Relaxed point defects in Ba2SnO4 (I4/mmm)

Each is one defect in a periodic cell, named by the atoms that it adds and removes. Nearby atoms may have rearranged, and its site needn't be the most stable one. Unless it was free, the lattice is the bulk crystal's, which may come from another functional.

One interstitial O atom (Ba18O37Sn9, charge -1, atomic moments summing to 0.9 μB), loosely relaxed in r2SCAN:
64
Lattice="-6.2381 -6.2381 -6.6569 -6.2381 6.2381 -6.6569 6.2381 -6.2381 -6.6569" pbc="T T T"
O -4.129 -8.324 -15.393
O -4.094 -4.169 -15.41
Ba -2.078 -10.395 -15.279
Ba -2.081 -6.236 -15.266
Ba -10.387 -2.085 -15.29
Ba -6.249 -2.089 -15.289
Ba -2.077 -2.086 -15.284
O -6.26 -4.171 -13.454
O -4.156 -6.242 -13.357
Sn -4.18 -4.163 -13.352
O -4.16 -2.079 -13.354
O -0.042 -10.393 -13.286
Sn -4.148 -8.31 -13.32
O -2.079 -8.309 -13.317
Sn -0.011 -8.31 -13.319
O -2.079 -4.144 -13.256
Sn -8.317 -0.022 -13.334
O -8.317 -2.11 -13.232
Ba -2.079 -10.381 -11.383
Ba -6.238 -2.104 -11.396
Ba -2.078 -2.016 -11.407
O 0.025 -8.304 -11.261
Ba -2.079 -6.132 -11.317
O -4.43 -4.204 -11.336
O 0.273 -4.203 -11.336
O -8.314 0.028 -11.267
O -4.168 -0.005 -11.275
O 0.006 -0.006 -11.275
O -2.079 -3.916 -9.813
O -6.302 2.066 -8.754
O -2.079 2.074 -8.769
O -2.077 -6.521 -8.7
O 2.09 -6.242 -8.747
O -6.267 -2.084 -8.736
O -2.078 -1.881 -8.722
Ba -4.248 -4.167 -8.644
Ba 0.089 -4.162 -8.644
Ba -4.156 -0.012 -8.633
Ba 0.001 -0.011 -8.636
O -4.136 2.07 -6.799
O -4.164 -6.238 -6.676
O 0.007 -6.238 -6.676
Sn 2.084 -6.237 -6.682
O 4.159 -6.203 -6.723
O -2.079 -4.172 -6.704
O -4.162 -2.096 -6.687
Sn -2.079 -2.097 -6.673
O 0.003 -2.095 -6.685
O -6.241 -0.004 -6.701
O -2.079 -0.015 -6.656
Sn -6.215 2.075 -6.695
Sn -2.079 2.063 -6.697
O -6.236 4.159 -6.697
O 2.122 -4.155 -6.63
Ba -4.155 -4.173 -4.742
Ba -0.004 -4.167 -4.742
Ba -4.146 -0.003 -4.743
Ba -0.013 -0.005 -4.74
Ba -4.158 4.139 -4.738
O -2.082 -2.132 -4.613
O 2.057 -2.066 -4.605
O -2.08 2.038 -4.619
O -0.01 -0.003 -2.09
Sn -0.003 0.002 -0.025

One interstitial Sn atom (Ba18O36Sn10, charge +3, atomic moments summing to 0.9 μB), loosely relaxed in r2SCAN:
64
Lattice="-6.2381 -6.2381 -6.6569 -6.2381 6.2381 -6.6569 6.2381 -6.2381 -6.6569" pbc="T T T"
O -6.203 -6.172 -17.95
O -4.154 -8.292 -15.405
Ba -2.079 -6.258 -15.302
Ba -6.15 -6.191 -15.271
O -4.015 -4.16 -15.31
Ba -6.15 -2.128 -15.271
Ba -2.079 -2.062 -15.303
O -8.317 -2.031 -13.522
O -2.079 -8.421 -13.41
O -0.021 -10.397 -13.316
O -4.113 -6.243 -13.272
O -0.044 -6.242 -13.271
O -6.19 -4.16 -13.309
Sn -4.109 -4.16 -13.255
Sn -0.049 -4.159 -13.254
O -4.114 -2.077 -13.273
O -0.044 -2.077 -13.272
O -2.079 -4.16 -12.824
Ba -2.079 -6.82 -11.44
Ba -10.358 -2.057 -11.398
Ba -6.276 -2.057 -11.399
Ba -2.079 -1.497 -11.443
O 0.036 -8.386 -11.293
O -8.317 -0.068 -11.293
O -4.194 0.065 -11.293
O -4.141 -4.159 -11.12
O -0.018 -4.157 -11.12
Sn -2.079 -4.162 -10.332
O -2.079 -5.879 -8.907
O -2.079 -2.442 -8.91
O -2.079 2.078 -8.769
O 2.084 -6.268 -8.748
Ba 4.159 -4.16 -8.671
O -6.242 -2.053 -8.747
O -6.382 2.078 -8.652
Ba -4.246 0.047 -8.614
Ba -4.246 4.11 -8.614
Ba -4.438 -4.16 -8.477
Ba 0.28 -4.16 -8.477
O -2.079 -0.051 -6.865
O 4.159 -6.137 -6.754
O -4.142 -6.255 -6.731
O -0.016 -6.255 -6.731
Sn -6.218 -6.232 -6.702
Sn -2.079 -6.202 -6.702
Sn 2.06 -6.232 -6.701
O 2.101 -4.16 -6.659
Sn -6.218 -2.087 -6.701
O -4.141 -2.064 -6.732
Sn -2.079 -2.117 -6.703
O -0.016 -2.064 -6.732
Sn 2.06 -2.088 -6.702
O -4.206 2.078 -6.652
Sn -2.079 2.078 -6.734
O -2.079 -4.16 -6.581
Ba -4.133 -4.159 -4.69
Ba -0.025 -4.159 -4.69
Ba 4.159 -4.161 -4.749
Ba -4.121 -0.024 -4.741
Ba -0.037 -0.024 -4.742
O -2.079 2.078 -4.699
O 2.044 -2.147 -4.636
O -2.078 -2.012 -4.637
O -0.003 -0.028 -2.091

O in place of one Ba atom (Ba17O37Sn9, charge -2), loosely relaxed in r2SCAN:
63
Lattice="-6.2381 -6.2381 -6.6569 -6.2381 6.2381 -6.6569 6.2381 -6.2381 -6.6569" pbc="T T T"
O -6.559 -5.587 -17.01
O -3.958 -3.99 -15.328
Ba -2.11 -6.236 -15.229
Ba -6.24 -2.159 -15.242
Ba -2.088 -2.093 -15.248
O -2.075 -8.312 -13.264
Sn -0.003 -8.331 -13.271
O -4.06 -6.232 -13.289
Sn -4.155 -4.167 -13.309
Sn 0.01 -4.163 -13.28
O -6.226 -4.072 -13.269
Sn -8.318 -0.013 -13.288
O -6.234 -0.019 -13.285
Sn -4.152 -0.005 -13.268
O -0.015 -10.436 -13.241
O -2.049 -4.14 -13.216
O -8.309 -2.079 -13.235
O -4.13 -2.065 -13.217
O -2.047 0.005 -13.221
Ba -2.083 -6.227 -11.344
Ba -6.218 -2.1 -11.337
Ba -2.002 -1.999 -11.26
O 0.241 -0.313 -11.33
O -0.018 -8.283 -11.21
O -4.172 -4.19 -11.232
O 0.022 -4.15 -11.208
O -8.348 -0.019 -11.213
O -4.178 0.01 -11.202
O -2.042 -6.258 -8.702
O 2.117 -6.25 -8.677
O -2.249 -2.251 -8.685
O 2.237 -2.238 -8.71
O -6.234 -2.119 -8.679
O -6.233 2.06 -8.695
O -2.268 2.268 -8.678
Ba 4.154 -4.16 -8.578
Ba -4.148 -4.147 -8.59
Ba -0.002 -4.137 -8.572
Ba -4.095 -0.007 -8.578
Ba -4.152 4.149 -8.599
O -4.161 -6.253 -6.73
Sn -2.078 -2.088 -6.656
Sn 2.048 -2.053 -6.688
Sn -2.052 2.047 -6.671
O -6.212 4.161 -6.684
O -2.081 -4.191 -6.595
O 2.061 -4.171 -6.612
O -0.01 -2.175 -6.634
O -4.179 -2.118 -6.565
O -6.229 -0.007 -6.646
O -2.174 -0.016 -6.611
O -4.163 2.063 -6.583
Ba -0.001 -0.004 -4.809
Ba -0.026 -4.153 -4.69
Ba -4.146 -0.033 -4.679
Ba -4.094 4.09 -4.654
Ba -4.281 -4.275 -4.577
Ba 4.072 -4.09 -4.644
O -2.048 -2.071 -4.578
O 2.027 -2.033 -4.601
O -2.052 2.047 -4.583
O -0.043 0.018 -2.128
Sn 0.009 -0.013 -0.1

O in place of one Ba atom (Ba17O37Sn9, charge -4), loosely relaxed in r2SCAN:
63
Lattice="-6.2381 -6.2381 -6.6569 -6.2381 6.2381 -6.6569 6.2381 -6.2381 -6.6569" pbc="T T T"
O -5.917 -6.259 -18.081
Ba -8.165 -4.297 -17.847
O -3.994 -4.02 -15.371
O -8.385 -3.682 -15.289
Ba -2.092 -6.251 -15.239
Ba -6.214 -2.119 -15.248
Ba -2.075 -2.091 -15.234
Sn -4.148 -8.321 -13.332
O -2.051 -8.28 -13.293
O -4.075 -6.25 -13.314
Sn -8.281 -4.166 -13.334
Sn -4.146 -4.179 -13.331
O -2.05 -4.221 -13.293
O -6.214 -4.076 -13.274
O -4.126 -2.086 -13.269
Sn -8.303 -0.013 -13.306
Sn -4.156 -0.013 -13.289
O -2.064 -0.01 -13.274
O -0.022 -6.251 -13.228
O -8.314 -2.057 -13.11
Ba -2.086 -6.248 -11.362
Ba -6.22 -2.095 -11.351
O -4.179 -8.267 -11.256
O -4.182 -4.238 -11.256
Ba -10.422 -2.038 -11.319
O -4.527 -0.015 -11.298
O 0.072 -8.338 -11.224
O 0.078 -4.16 -11.225
Ba -1.92 -1.955 -11.187
O -8.332 -0.011 -11.207
O -2.062 -0.006 -9.88
O -2.034 -6.254 -8.738
O 2.15 -6.248 -8.708
O 2.239 -2.243 -8.715
O -6.248 -2.084 -8.712
Ba -4.065 -0.015 -8.653
O -6.251 2.053 -8.712
Ba -4.153 -4.18 -8.625
Ba 4.165 -4.169 -8.575
Ba 0.018 -4.143 -8.592
O -2.15 -2.568 -8.635
Ba -4.158 4.156 -8.625
O -4.11 -6.251 -6.849
O -0.009 -6.249 -6.791
Sn -6.201 -6.25 -6.728
O -6.212 -4.159 -6.71
Sn -2.045 -2.098 -6.677
O -6.214 4.133 -6.719
O 2.11 -4.177 -6.612
O 0.022 -2.187 -6.62
Sn -6.22 -2.089 -6.639
O -4.149 -2.101 -6.629
O -2.135 -0.013 -6.621
Sn -6.221 2.064 -6.64
O -4.148 2.076 -6.634
O -2.076 -4.207 -6.463
Ba 0.003 -0.012 -4.824
Ba -4.185 -4.229 -4.661
Ba 0.013 -4.172 -4.694
Ba -4.115 -0.013 -4.72
O -2.052 -2.027 -4.588
O -2.054 1.997 -4.587
O -0.064 -0.009 -2.12

O in place of one Ba atom (Ba17O37Sn9, charge -1, atomic moments summing to 0.9 μB), loosely relaxed in r2SCAN:
63
Lattice="-6.2381 -6.2381 -6.6569 -6.2381 6.2381 -6.6569 6.2381 -6.2381 -6.6569" pbc="T T T"
O -6.266 -5.574 -16.794
O -3.989 -4.009 -15.369
Ba -2.131 -6.243 -15.234
Ba -6.24 -2.156 -15.246
Ba -2.081 -2.086 -15.246
O -2.068 -8.337 -13.263
Sn -0.001 -8.326 -13.28
O -4.075 -6.243 -13.282
Sn -4.178 -4.188 -13.345
O -2.064 -4.151 -13.258
Sn 0.001 -4.16 -13.284
O -6.237 -4.084 -13.285
O -8.328 -2.077 -13.261
O -4.146 -2.075 -13.261
Sn -8.32 -0.012 -13.283
Sn -4.155 -0.01 -13.283
O -0.002 -10.456 -13.17
O 0.002 -2.036 -13.221
O -10.443 -0.006 -13.207
O -2.031 -0.003 -13.2
Ba -2.087 -6.245 -11.352
Ba -6.237 -2.099 -11.351
O -4.163 -4.169 -11.255
Ba -2.126 -2.142 -11.307
O -0.001 -8.28 -11.22
O 0 -4.183 -11.219
O -8.305 -0.009 -11.218
O -4.173 -0.005 -11.218
O 0.018 -0.3 -11.115
O -6.238 -6.23 -8.785
O -2.139 -6.247 -8.687
O 2.142 -6.249 -8.686
O -6.239 -2.162 -8.681
O -2.231 -2.237 -8.715
O 2.234 -2.236 -8.714
O -6.238 2.131 -8.689
O -2.253 2.229 -8.711
Ba -4.156 -4.162 -8.589
Ba 4.156 -4.163 -8.587
Ba 0.002 -4.118 -8.577
Ba -4.106 -0.005 -8.579
Ba -4.156 4.154 -8.588
O 0 -6.255 -6.674
Sn -2.057 -2.064 -6.689
Sn 2.054 -2.062 -6.69
O -6.238 -0.005 -6.687
Sn -2.058 2.048 -6.688
O -2.085 -4.181 -6.611
O 2.083 -4.18 -6.612
O -0.002 -2.165 -6.627
O -4.172 -2.102 -6.606
O -2.164 -0.007 -6.624
O -4.173 2.085 -6.599
Ba -0.001 -0.004 -4.827
Ba -0.002 -4.158 -4.698
Ba -4.106 -4.112 -4.659
Ba 4.094 -4.101 -4.659
Ba -4.15 -0.011 -4.695
Ba -4.1 4.087 -4.651
O -2.074 -2.084 -4.599
O 2.071 -2.081 -4.601
O -2.072 2.066 -4.598
Sn 0 -0.002 -0.11

O in place of one Ba atom (Ba17O37Sn9, charge -3, atomic moments summing to 0.8 μB), loosely relaxed in r2SCAN:
63
Lattice="-6.2381 -6.2381 -6.6569 -6.2381 6.2381 -6.6569 6.2381 -6.2381 -6.6569" pbc="T T T"
O -6.003 -6.249 -18.021
O -3.992 -8.48 -15.367
O -3.99 -4.019 -15.366
O -8.353 -3.806 -15.319
Ba -10.365 -2.091 -15.257
Ba -2.058 -10.411 -15.244
Ba -2.098 -6.251 -15.241
Ba -6.209 -2.115 -15.23
Ba -2.057 -2.089 -15.244
Sn -4.147 -8.315 -13.333
O -2.043 -8.291 -13.291
O -4.066 -6.25 -13.294
Sn -8.271 -4.173 -13.334
Sn -4.146 -4.185 -13.333
O -2.042 -4.209 -13.292
O -6.203 -4.079 -13.257
O -4.107 -2.083 -13.256
Sn -8.292 -0.013 -13.29
Sn -4.134 -0.013 -13.283
O -2.061 -0.013 -13.319
O -0.017 -6.25 -13.216
O -8.31 -2.066 -13.156
Ba -6.219 -6.25 -11.46
Ba -2.083 -6.247 -11.351
Ba -1.952 -10.353 -11.29
Ba -1.948 -2.152 -11.292
Ba -6.219 -2.092 -11.349
Ba -10.425 -2.033 -11.31
O -4.472 -0.013 -11.257
O -4.14 -8.287 -11.25
O 0.066 -8.335 -11.217
O -4.141 -4.209 -11.25
O 0.069 -4.165 -11.217
O -8.337 -0.013 -11.204
O -2.477 -0.015 -10.262
O -2.023 -6.25 -8.716
O 2.122 -6.251 -8.701
O -2.116 -2.458 -8.662
O -6.226 -2.059 -8.701
O -6.228 2.034 -8.7
Ba -4.127 -4.171 -8.601
Ba 0.029 -4.148 -8.573
Ba -4.181 -0.011 -8.549
O -4.112 -6.25 -6.781
Sn -6.208 -6.251 -6.693
O 0.012 -6.251 -6.709
O -6.211 -4.156 -6.701
Sn -2.033 -2.09 -6.676
O -2.13 -0.012 -6.673
O -6.211 4.131 -6.7
O 2.131 -4.179 -6.599
O 0.034 -2.183 -6.601
Sn -6.211 -2.088 -6.633
O -4.14 -2.099 -6.618
Sn -6.21 2.063 -6.632
O -4.14 2.075 -6.617
O -2.072 -4.196 -6.498
Ba -4.188 -4.229 -4.653
Ba 0.021 -4.172 -4.692
Ba -4.1 -0.014 -4.697
O -2.032 -2.017 -4.591
O -2.033 1.992 -4.592
O -0.009 -0.013 -2.096

O in place of one Sn atom (Ba18O37Sn8, charge +2, atomic moments summing to 1.6 μB), loosely relaxed in r2SCAN:
63
Lattice="-6.2381 -6.2381 -6.6569 -6.2381 6.2381 -6.6569 6.2381 -6.2381 -6.6569" pbc="T T T"
O -6.223 -6.247 -17.654
O -8.303 -4.148 -15.37
O -4.18 -4.144 -15.366
Ba -2.169 -10.245 -15.307
Ba -2.126 -6.221 -15.278
Ba -6.246 -2.177 -15.264
Ba -2.096 -2.209 -15.268
Sn -4.163 -8.311 -13.3
O -2.089 -8.261 -13.314
O -4.203 -6.236 -13.29
O 0.002 -6.242 -13.266
Sn -4.16 -4.16 -13.294
O -2.102 -4.219 -13.299
Sn -0.004 -4.2 -13.31
Sn -8.324 -4.15 -13.303
O -6.235 -4.144 -13.302
O 0 -2.189 -13.292
O -8.296 -2.076 -13.306
O -4.103 -2.058 -13.329
Sn -8.287 0 -13.267
O 0.008 -10.261 -13.057
Ba -2.145 -6.222 -11.371
Ba -6.234 -2.124 -11.36
Ba -1.99 -2.059 -11.41
O -3.975 -0.003 -11.361
O 0.003 -8.467 -11.29
O -8.309 -4.16 -11.241
O -4.185 -4.161 -11.231
O -0.008 -4.217 -11.225
O -8.379 0.003 -11.238
O -2.244 -6.234 -8.687
O 2.121 -6.242 -8.713
O -6.253 -2.092 -8.744
O -2.07 -2.092 -8.72
O 2.05 -2.09 -8.717
O -6.255 1.992 -8.738
Ba -4.157 -4.076 -8.584
Ba -0.01 -4.084 -8.621
Ba -4.102 0.017 -8.636
Ba -4.22 4.104 -8.561
Ba 0 0 -8.525
O -4.059 -6.219 -6.983
O 4.476 -6.194 -6.876
O -0.023 -6.25 -6.681
Sn 1.987 -6.241 -6.707
O -2.051 -4.157 -6.65
O 2.128 -4.181 -6.676
Sn -6.24 -2 -6.709
O -4.154 -2.027 -6.67
O -4.145 2.028 -6.66
Sn -2.08 -2.081 -6.649
O 0.003 -2.071 -6.642
O -2.032 0.002 -6.646
Ba -0.02 0.001 -4.754
Ba -4.247 4.205 -4.789
Ba -4.162 -4.203 -4.737
Ba 4.172 -4.173 -4.712
Ba 0.003 -4.117 -4.703
Ba -4.111 0.015 -4.699
O -2.066 -2.088 -4.583
O 2.053 -2.091 -4.583
O -0.339 0.051 -2.041
O -0.433 0.006 -0.65

O in place of one Sn atom (Ba18O37Sn8, charge -2), loosely relaxed in r2SCAN:
63
Lattice="-6.2381 -6.2381 -6.6569 -6.2381 6.2381 -6.6569 6.2381 -6.2381 -6.6569" pbc="T T T"
O -8.319 -4.133 -15.365
Ba -2.12 -10.188 -15.282
O -4.172 -8.286 -15.336
Ba -2.106 -6.228 -15.269
O -4.14 -4.163 -15.344
Ba -2.079 -2.233 -15.285
Ba -6.231 -2.109 -15.277
Ba -6.227 -6.235 -15.133
Sn -4.159 -8.31 -13.255
O -2.102 -8.233 -13.268
Sn -4.14 -4.155 -13.263
O -2.086 -4.232 -13.272
Sn 0.015 -4.232 -13.29
Sn -8.315 -4.15 -13.298
O -6.221 -4.118 -13.286
O -8.284 -2.094 -13.316
O -4.072 -2.065 -13.313
O -4.174 -6.233 -13.244
O -6.216 -0.013 -13.236
Ba -10.583 -1.89 -11.471
Ba -1.864 -10.5 -11.42
Ba -6.234 -2.085 -11.363
Ba -1.859 -1.922 -11.429
Ba -2.068 -6.236 -11.328
O -3.95 0.007 -11.333
O 0.025 -8.269 -11.218
O 0.022 -4.26 -11.194
O -8.27 -4.156 -11.246
O -4.221 -4.169 -11.2
O -8.304 0.002 -11.243
O -0.014 0.001 -10.905
O -6.266 -1.935 -8.768
O -6.256 1.96 -8.75
O -1.92 -6.259 -8.747
O 2.014 -6.253 -8.733
O -2.061 -2.092 -8.722
Ba -0.009 -4.135 -8.616
Ba -4.106 -0.008 -8.641
Ba -4.253 -4.212 -8.509
Ba -4.203 4.157 -8.502
O -4.048 -6.255 -6.785
O 4.234 -6.006 -6.844
Sn -2.061 -6.246 -6.675
Sn 2.058 -6.236 -6.708
O -2.051 -4.159 -6.676
O 2.104 -4.161 -6.656
O -6.246 -3.996 -6.739
Sn -2.086 -2.103 -6.65
Sn -6.231 -2.035 -6.658
O -4.135 -2.026 -6.692
O -4.127 1.991 -6.676
O -6.191 3.96 -6.653
O 0.004 -2.111 -6.614
O -6.212 -0.013 -6.63
O -2.054 -0.008 -6.622
Ba -4.369 -4.367 -4.838
Ba -0.03 0.001 -4.763
Ba -0.004 -4.163 -4.707
Ba -4.132 -0.012 -4.684
O -2.046 -2.1 -4.588
O 2.011 -2.061 -4.532
O -0.57 0.137 -2.264
O -0.722 -0.256 -0.878

O in place of one Sn atom (Ba18O37Sn8, charge -4), loosely relaxed in r2SCAN:
63
Lattice="-6.2381 -6.2381 -6.6569 -6.2381 6.2381 -6.6569 6.2381 -6.2381 -6.6569" pbc="T T T"
O -4.212 -8.252 -15.345
O -4.213 -4.223 -15.344
Ba -1.971 -10.483 -15.152
Ba -2.139 -6.24 -15.238
Ba -6.285 -2.091 -15.246
Ba -1.978 -2.005 -15.152
O -4.215 -2.073 -13.396
O -0.04 -10.252 -13.307
O -2.122 -8.269 -13.339
Sn -0.047 -8.277 -13.263
O -2.123 -4.212 -13.339
Sn -0.047 -4.2 -13.261
O -6.274 -4.127 -13.264
Sn -4.174 -4.128 -13.279
O -0.044 -2.226 -13.297
O -10.281 0.003 -13.289
Sn -8.309 0.001 -13.26
O -4.191 -6.239 -13.18
O -0.048 -6.239 -13.246
O -8.311 -2.097 -13.242
O -6.248 0.001 -13.198
Ba -1.961 -1.905 -11.429
Ba -2.228 -6.239 -11.253
O -4.114 -3.939 -11.25
Ba -6.233 -2.08 -11.324
O -0.093 -8.258 -11.178
O -0.092 -4.226 -11.176
O -8.286 0.001 -11.17
O -4.184 0.001 -11.223
O -0.032 0.002 -10.838
O -4.892 -6.218 -9.604
O 1.92 -6.24 -8.756
O -1.887 -6.237 -8.675
O -2.129 -2.092 -8.669
O -6.233 -1.967 -8.711
O -6.239 1.967 -8.71
O -2.126 2.092 -8.669
Ba -0.043 -4.149 -8.589
Ba -4.179 0.005 -8.584
Ba -4.241 -4.139 -8.457
Ba -4.26 4.16 -8.456
Ba -0.034 0.001 -8.443
Sn 2.04 -6.239 -6.676
O 4.023 -6.24 -6.736
O 2.029 -4.166 -6.743
O -2.185 0.001 -6.674
O -2.07 -4.14 -6.588
Sn -2.136 -2.093 -6.601
O -0.036 -2.111 -6.61
Sn 2.065 -2.111 -6.624
Sn -2.138 2.095 -6.602
O -4.191 -2.015 -6.546
O -4.191 2.017 -6.548
Ba -0.135 -0.004 -4.857
Ba -4.398 -4.358 -4.766
Ba 4.276 -4.333 -4.77
Ba -4.399 4.357 -4.767
Ba 0.007 -4.157 -4.666
Ba -4.212 0.001 -4.656
O 2.115 -2.297 -4.595
O -2.07 -2.022 -4.538
O -2.068 2.019 -4.537
O -0.015 -0.052 -2.303

O in place of one Sn atom (Ba18O37Sn8, charge -6), loosely relaxed in r2SCAN:
63
Lattice="-6.2381 -6.2381 -6.6569 -6.2381 6.2381 -6.6569 6.2381 -6.2381 -6.6569" pbc="T T T"
O -6.232 -6.237 -17.473
O -4.203 -8.233 -15.324
O -4.202 -4.244 -15.323
Ba -2.137 -6.24 -15.209
Ba -6.264 -2.105 -15.249
Ba -2.05 -1.982 -15.151
O -4.254 -2.066 -13.416
O -0.031 -10.257 -13.321
Sn -0.03 -8.279 -13.267
Sn -0.029 -4.197 -13.266
O -6.272 -4.132 -13.252
Sn -4.168 -4.118 -13.258
O -0.031 -2.22 -13.319
O -8.318 -2.087 -13.335
Sn -8.297 0 -13.295
Sn -4.237 -0.001 -13.274
O -2.111 -8.255 -13.245
O -4.132 -6.239 -13.208
O 0.008 -6.238 -13.234
O -2.112 -4.222 -13.243
O -2.273 -0.001 -13.219
O -6.259 0 -13.049
Ba -6.206 -6.238 -11.358
Ba -1.954 -1.905 -11.425
O -4.167 -3.779 -11.264
Ba -6.281 -2.089 -11.305
O 0.002 -8.303 -11.179
Ba -2.177 -6.24 -11.208
O 0.002 -4.173 -11.178
O -8.389 -4.03 -11.226
O -8.376 0 -11.182
O -4.219 -0.001 -11.156
O -4.218 -6.239 -9.903
O 1.841 -6.238 -8.705
O -2.099 -2.032 -8.674
O -6.288 -1.934 -8.706
O -6.29 1.934 -8.705
O -2.099 2.03 -8.674
O -1.624 -6.237 -8.64
Ba -4.314 -4.267 -8.553
Ba -0.025 -4.134 -8.592
Ba -4.172 0.001 -8.566
Ba -4.317 4.267 -8.553
Ba 4.19 -4.261 -8.495
Ba -0.019 0 -8.401
O 1.985 -4.173 -6.76
O -4.036 -6.238 -6.692
O -2.079 -4.152 -6.678
Sn -2.128 -2.1 -6.608
O -0.033 -2.107 -6.594
Sn 2.07 -2.121 -6.603
O -4.182 -1.992 -6.599
O -2.143 -0.001 -6.572
O -4.182 1.992 -6.598
Sn -2.129 2.099 -6.609
Ba -4.359 -4.344 -4.785
Ba 4.283 -4.333 -4.768
Ba -4.359 4.343 -4.785
Ba -0.042 -4.149 -4.647
O 2.072 -2.461 -4.608
O -2.153 -2.21 -4.569
Ba -4.12 0 -4.617
O -0.871 -0.004 -2.506

O in place of one Sn atom (Ba18O37Sn8, charge +1, atomic moments summing to 0.8 μB), loosely relaxed in r2SCAN:
63
Lattice="-6.2381 -6.2381 -6.6569 -6.2381 6.2381 -6.6569 6.2381 -6.2381 -6.6569" pbc="T T T"
O -8.305 -4.163 -15.376
O -4.174 -4.17 -15.361
Ba -2.178 -10.236 -15.307
Ba -2.126 -6.223 -15.287
Ba -2.115 -2.218 -15.276
Ba -6.275 -2.135 -15.271
Sn -4.166 -8.308 -13.295
O -2.091 -8.262 -13.318
O -4.22 -6.238 -13.282
O 0.02 -6.239 -13.281
O -6.238 -4.155 -13.297
Sn -4.164 -4.165 -13.287
O -2.106 -4.224 -13.306
O -0.037 -2.186 -13.297
O -8.296 -2.095 -13.324
O -4.109 -2.063 -13.331
O -6.249 -0.011 -13.29
O -0.012 -10.266 -13.058
Ba -10.509 -1.962 -11.475
Ba -2.124 -6.226 -11.352
Ba -6.26 -2.104 -11.368
Ba -1.996 -2.075 -11.409
O -3.955 -0.003 -11.358
O 0.004 -8.459 -11.302
O -4.181 -4.171 -11.217
O 0.005 -4.206 -11.244
O -8.258 0.004 -11.237
O -0.051 0.007 -10.975
O -1.979 -6.243 -8.755
O 2.124 -6.243 -8.714
O -6.253 -2.105 -8.748
O -2.072 -2.075 -8.727
O 2.064 -2.066 -8.714
O -6.255 2.011 -8.743
Ba -0.033 -4.125 -8.633
Ba -4.101 0.014 -8.644
Ba -4.154 -4.181 -8.528
Ba -0.002 0.002 -8.523
Ba -4.218 4.204 -8.511
O 4.455 -6.201 -6.895
O -4.07 -6.211 -6.723
Sn -2.078 -6.237 -6.67
Sn 1.987 -6.241 -6.703
O 2.125 -4.177 -6.677
O -2.043 -4.136 -6.669
O -4.161 -2.051 -6.684
Sn -2.086 -2.082 -6.658
Sn -6.24 -2.001 -6.717
Sn -6.244 2.046 -6.666
O -4.151 2.05 -6.68
Sn -2.092 2.088 -6.655
O 0.002 -2.064 -6.642
O -2.055 0.002 -6.649
Ba -4.18 -4.277 -4.761
Ba -0.033 0 -4.766
Ba 4.16 -4.161 -4.704
Ba -0.021 -4.137 -4.711
Ba -4.111 0.016 -4.706
O -2.072 -2.072 -4.59
O 2.056 -2.081 -4.569
O -2.08 2.065 -4.587
O -0.344 0.045 -2.066
O -0.443 0.003 -0.668

O in place of one Sn atom (Ba18O37Sn8, charge -1, atomic moments summing to 0.9 μB), loosely relaxed in r2SCAN:
63
Lattice="-6.2381 -6.2381 -6.6569 -6.2381 6.2381 -6.6569 6.2381 -6.2381 -6.6569" pbc="T T T"
O -8.326 -4.135 -15.365
Ba -2.118 -10.226 -15.283
Ba -2.131 -6.24 -15.282
O -4.161 -4.149 -15.346
Ba -2.122 -2.251 -15.281
Ba -6.262 -2.121 -15.284
O -2.104 -8.242 -13.284
O -4.195 -6.239 -13.259
O 0.02 -6.238 -13.28
Sn -4.159 -4.159 -13.269
O -2.104 -4.237 -13.285
O -6.235 -4.125 -13.283
O -8.291 -2.09 -13.306
O -4.089 -2.054 -13.311
O -6.241 0 -13.234
Ba -1.89 -10.505 -11.411
Ba -6.26 -2.09 -11.357
Ba -1.902 -1.974 -11.415
Ba -2.085 -6.238 -11.335
O -3.935 0.003 -11.349
O 0.008 -8.278 -11.237
O -8.274 -4.179 -11.233
O -4.222 -4.169 -11.205
O 0.005 -4.194 -11.236
O -8.32 0.003 -11.247
O -0.056 -0.006 -10.926
O -6.261 -1.949 -8.762
O -6.26 1.948 -8.76
O -1.921 -6.236 -8.746
O 2.082 -6.241 -8.703
O -2.084 -2.106 -8.709
O 2.076 -2.094 -8.69
Ba -0.023 -4.119 -8.625
Ba -4.11 -0.002 -8.641
Ba -4.198 -4.164 -8.517
Ba -0.007 0 -8.495
Ba -4.195 4.164 -8.514
O 4.415 -6.235 -6.947
O -4.053 -6.238 -6.804
Sn -2.072 -6.239 -6.673
Sn 1.995 -6.239 -6.691
O 2.152 -4.186 -6.654
O -6.268 -3.996 -6.742
Sn -6.242 -2.018 -6.668
O -4.149 -2.031 -6.663
Sn -6.243 2.017 -6.668
O -4.15 2.031 -6.664
O -6.27 3.996 -6.738
O -2.053 -4.149 -6.647
Sn -2.094 -2.095 -6.638
O 0.003 -2.115 -6.625
Sn 2.079 -2.08 -6.612
O -2.073 0 -6.632
Sn -2.094 2.096 -6.638
Ba -4.377 -4.361 -4.832
Ba -0.029 -0.001 -4.77
Ba -4.369 4.358 -4.837
Ba -0.02 -4.146 -4.699
Ba -4.144 0 -4.689
O -2.037 -2.058 -4.576
O 2.019 -2.069 -4.548
O -0.356 -0.002 -2.107
O -0.458 -0.009 -0.695
